Relaxed structures: P21/c MoO2(010) on Fm-3m HfO2(111)

3 cells of MoO2(010) on 7 of HfO2(111), with [10-1] along [2-31]; the film is strained by −1.4% and −3.5% in the plane and +3.0% along its normal. The learned potential PET-MAD placed the film on the substrate, for up to three pairs of terminations. DFT then relaxed up to 6 Å on each side of the interface, with the rest of the substrate held and the rest of the film rigid, and the same atoms of each slab alone.

The interface (49 Hf, 30 Mo and 158 O atoms), relaxed in r2SCAN+rVV10:
237
Lattice="-1.7812 9.2553 0 -7.1247 -6.1702 0 0 0 48" pbc="T T F"
O -7.123 -4.114 7.341
O -5.342 -1.029 7.341
O -1.779 -1.029 7.341
O -7.123 2.056 7.341
O -3.56 2.056 7.341
O -5.342 5.142 7.341
O -1.779 5.141 7.341
Hf -5.346 -3.091 8.14
Hf -7.128 -0.006 8.14
Hf -3.565 -0.006 8.14
Hf -5.346 3.079 8.14
Hf -1.784 3.079 8.14
Hf -3.565 6.164 8.14
Hf -1.784 9.249 8.14
O -7.124 -2.058 8.872
O -3.561 -2.058 8.872
O -5.343 1.027 8.872
O -1.78 1.027 8.872
O -7.124 4.112 8.872
O -3.561 4.112 8.872
O -1.78 7.197 8.872
O -5.343 -3.087 10.274
O -7.125 -0.002 10.274
O -3.562 -0.002 10.274
O -5.343 3.083 10.274
O -1.781 3.083 10.274
O -3.562 6.168 10.274
O -1.781 9.254 10.274
Hf -7.131 -2.059 11.016
Hf -3.568 -2.059 11.016
Hf -5.35 1.026 11.016
Hf -1.787 1.026 11.016
Hf -7.131 4.111 11.016
Hf -3.568 4.111 11.016
Hf -1.787 7.197 11.016
O -7.125 -4.115 11.743
O -5.344 -1.03 11.743
O -1.781 -1.03 11.743
O -7.125 2.055 11.743
O -3.563 2.055 11.743
O -5.344 5.14 11.743
O -1.782 5.14 11.743
O -7.125 -2.057 13.211
O -3.562 -2.057 13.211
O -5.343 1.028 13.211
O -1.781 1.028 13.211
O -7.125 4.114 13.211
O -3.562 4.114 13.211
O -1.781 7.199 13.211
Hf -7.125 -4.114 13.938
Hf -5.343 -1.028 13.938
Hf -1.781 -1.028 13.938
Hf -7.125 2.057 13.938
Hf -3.562 2.057 13.938
Hf -5.343 5.142 13.938
Hf -1.781 5.142 13.938
O -5.343 -3.085 14.665
O -7.125 0 14.665
O -3.562 0 14.665
O 0 0 14.665
O -5.343 3.085 14.665
O -1.781 3.085 14.665
O -3.562 6.17 14.665
O -7.125 -4.114 16.12
O -5.343 -1.028 16.12
O -1.781 -1.028 16.12
O -7.125 2.057 16.12
O -3.562 2.057 16.12
O -5.343 5.142 16.12
O -1.781 5.142 16.12
Hf -5.343 -3.085 16.847
Hf -7.125 0 16.847
Hf -3.562 0 16.847
Hf 0 0 16.847
Hf -5.343 3.085 16.847
Hf -1.781 3.085 16.847
Hf -3.562 6.17 16.847
O -7.125 -2.057 17.574
O -3.562 -2.057 17.574
O -5.343 1.028 17.574
O -1.781 1.028 17.574
O -7.125 4.114 17.574
O -3.562 4.114 17.574
O -1.781 7.199 17.574
O -5.343 -3.085 19.028
O -7.125 0 19.028
O -3.562 0 19.028
O 0 0 19.028
O -5.343 3.085 19.028
O -1.781 3.085 19.028
O -3.562 6.17 19.028
Hf -7.125 -2.057 19.755
Hf -3.562 -2.057 19.755
Hf -5.343 1.028 19.755
Hf -1.781 1.028 19.755
Hf -7.125 4.114 19.755
Hf -3.562 4.114 19.755
Hf -1.781 7.199 19.755
O -7.125 -4.114 20.483
O -5.343 -1.028 20.483
O -1.781 -1.028 20.483
O -7.125 2.057 20.483
O -3.562 2.057 20.483
O -5.343 5.142 20.483
O -1.781 5.142 20.483
O -7.051 -2.069 21.932
O -1.787 1.06 21.948
O -7.177 4.102 21.939
O -3.567 4.095 21.918
O -1.72 7.194 21.929
O -3.567 -2.005 21.993
O -5.479 0.95 22.079
Hf -7.116 -4.124 22.623
Hf -1.82 5.154 22.572
Hf -1.822 -1.006 22.735
Hf -7.179 2.134 22.653
Hf -5.346 -1.063 22.761
Hf -3.592 2.07 22.751
Hf -5.236 5.163 22.758
O -5.393 3.132 23.349
O -0.076 -0.012 23.425
O -1.777 3.15 23.376
O -3.47 6.153 23.395
O -5.191 -3.146 23.465
O -3.538 0.109 23.488
O -7.444 -0.369 23.763
O -7.046 -4.068 24.688
O -7.153 1.94 24.713
O -5.319 -1.055 24.831
O -1.906 -1.113 24.864
O -3.598 2.325 24.906
O -5.101 5.074 25.001
Hf -1.599 2.971 25.416
Hf -5.516 2.943 25.513
Hf -5.261 -3.104 25.573
Hf -0.002 0.004 25.564
O -2.184 4.904 25.58
Hf -3.639 0.002 25.731
Hf -7.256 -0.137 25.793
Hf -3.621 6.338 25.821
O -1.767 1.049 26.022
O -7.162 4.067 26.112
O -5.445 0.999 26.224
O -1.772 7.346 26.311
O -7.026 -2.237 26.355
O -3.679 -2.022 26.436
O -4.701 3.319 27.459
O -3.015 0.163 27.902
O -0.103 0.506 27.87
O -5.513 -0.627 27.992
O -3.757 5.753 27.964
O -8.157 -0.517 28.063
O -4.873 -4.136 28.415
Mo -4.877 4.31 28.955
Mo -1.496 0.104 29.238
Mo -2.537 4.96 29.242
Mo -6.784 -0.898 29.308
Mo -7.82 3.957 29.281
Mo -4.176 -0.328 29.367
O -6.268 2.999 29.936
O -0.903 3.907 29.961
O -5.207 -1.81 30.141
O -2.65 -1.248 30.108
O -3.482 3.473 30.111
O -1.713 8.528 30.101
O -7.048 0.334 30.625
O -4.468 1.027 30.643
O -1.748 1.372 30.59
O -5.27 5.418 30.677
O -2.67 6.082 30.742
O -6.294 -4.194 30.772
Mo -4.91 -2.957 31.748
Mo -8.499 1.226 31.723
Mo -6.14 1.798 31.656
Mo -3.169 2.264 31.693
Mo -0.816 2.784 31.681
Mo -4.355 6.829 31.709
O -6.59 -2.138 32.609
O -4.822 3.031 32.607
O -3.009 8.147 32.619
O -4.008 -1.508 32.731
O -7.572 2.661 32.703
O -2.239 3.679 32.71
O -5.788 0.569 33.118
O -3.027 0.948 33.206
O -0.457 1.598 33.151
O -4.004 5.704 33.18
O -1.236 6.104 33.224
O -6.578 5.065 33.258
Mo -6.718 -0.868 34.155
Mo -4.348 -0.269 34.219
Mo -1.374 0.16 34.155
Mo -7.911 3.845 34.219
Mo -4.937 4.274 34.155
Mo -2.567 4.873 34.219
O -2.704 -1.038 35.181
O -6.267 3.075 35.181
O -0.923 4.103 35.181
O -5.292 -1.669 35.267
O -3.511 3.473 35.267
O -1.73 8.615 35.267
O -7.059 0.371 35.645
O -1.716 1.399 35.645
O -5.278 5.513 35.645
O -6.264 -4.137 35.76
O -4.483 1.005 35.76
O -2.701 6.146 35.76
Mo -6.126 1.785 36.636
Mo -0.783 2.813 36.636
Mo -4.345 6.927 36.636
Mo -4.94 -2.89 36.696
Mo -8.502 1.223 36.696
Mo -3.159 2.251 36.696
O -6.579 -2.126 37.719
O -4.798 3.016 37.719
O -3.017 8.158 37.719
O -4.002 -1.495 37.778
O -7.564 2.619 37.778
O -2.221 3.647 37.778
O -4.831 -4.095 38.328
O -5.809 0.617 38.256
O -3.05 1.047 38.328
O -0.466 1.645 38.256
O -4.028 5.758 38.256
O -1.269 6.189 38.328
Mo -6.793 -0.883 39.098
Mo -1.45 0.146 39.098
Mo -5.012 4.259 39.098
Mo -4.308 -0.311 39.171
Mo -7.87 3.802 39.171
Mo -2.526 4.83 39.171
O -2.769 -0.571 40.289
O -6.331 3.542 40.289
O -0.988 4.57 40.289
O -5.554 -0.724 40.541
O -0.21 0.304 40.541
O -3.772 4.418 40.541

The strained slab of P21/c MoO2(010) alone (30 Mo and 60 O atoms), relaxed in r2SCAN+rVV10:
90
Lattice="-1.7812 9.2553 0 -7.1247 -6.1702 0 0 0 25.92" pbc="T T F"
O -5.597 -0.246 6.763
O -2.972 0.274 6.773
O -0.254 0.782 6.762
O -6.534 4.386 6.772
O -3.816 4.896 6.763
O -1.19 5.414 6.772
Mo -6.868 -0.929 8.034
Mo -1.524 0.1 8.034
Mo -5.087 4.213 8.034
Mo -4.229 -0.32 8.104
Mo -7.791 3.794 8.104
Mo -2.447 4.822 8.104
O -2.677 -1.384 8.687
O -6.24 2.73 8.687
O -0.896 3.758 8.687
O -5.263 -1.872 8.752
O -3.482 3.27 8.752
O -1.701 8.411 8.752
O -7.092 0.225 9.447
O -1.748 1.253 9.447
O -5.311 5.367 9.446
O -6.241 -4.234 9.502
O -4.46 0.908 9.502
O -2.678 6.05 9.502
Mo -4.955 -2.936 10.503
Mo -8.518 1.177 10.503
Mo -6.162 1.711 10.453
Mo -3.174 2.206 10.503
Mo -0.819 2.739 10.453
Mo -4.381 6.853 10.453
O -6.612 -2.142 11.355
O -4.831 3 11.355
O -3.05 8.142 11.355
O -4.032 -1.486 11.459
O -7.595 2.628 11.459
O -2.251 3.656 11.459
O -5.809 0.553 11.921
O -0.465 1.582 11.921
O -4.027 5.695 11.921
O -3.036 0.952 12.004
O -6.599 5.065 12.004
O -1.255 6.094 12.004
Mo -6.732 -0.888 12.922
Mo -1.388 0.14 12.922
Mo -4.951 4.254 12.922
Mo -4.362 -0.289 12.986
Mo -7.924 3.825 12.986
Mo -2.581 4.853 12.986
O -2.718 -1.059 13.949
O -6.281 3.055 13.949
O -0.937 4.083 13.949
O -5.306 -1.689 14.034
O -3.525 3.453 14.034
O -1.744 8.595 14.034
O -7.073 0.351 14.412
O -1.73 1.379 14.412
O -5.292 5.493 14.412
O -6.278 -4.157 14.527
O -4.497 0.984 14.527
O -2.715 6.126 14.527
Mo -6.14 1.765 15.403
Mo -0.797 2.793 15.403
Mo -4.359 6.906 15.403
Mo -4.954 -2.911 15.463
Mo -8.516 1.203 15.463
Mo -3.173 2.231 15.463
O -6.593 -2.146 16.486
O -4.016 -1.515 16.546
O -7.578 2.599 16.546
O -4.812 2.996 16.486
O -2.235 3.627 16.546
O -3.03 8.137 16.486
O -5.823 0.597 17.023
O -0.479 1.625 17.023
O -4.042 5.738 17.023
O -4.845 -4.115 17.095
O -3.064 1.027 17.095
O -1.283 6.169 17.095
Mo -6.807 -0.903 17.865
Mo -4.321 -0.332 17.938
Mo -1.463 0.126 17.865
Mo -7.884 3.782 17.938
Mo -5.026 4.239 17.865
Mo -2.54 4.81 17.938
O -2.783 -0.592 19.056
O -6.345 3.522 19.056
O -1.001 4.55 19.056
O -5.567 -0.745 19.308
O -0.224 0.284 19.308
O -3.786 4.397 19.308
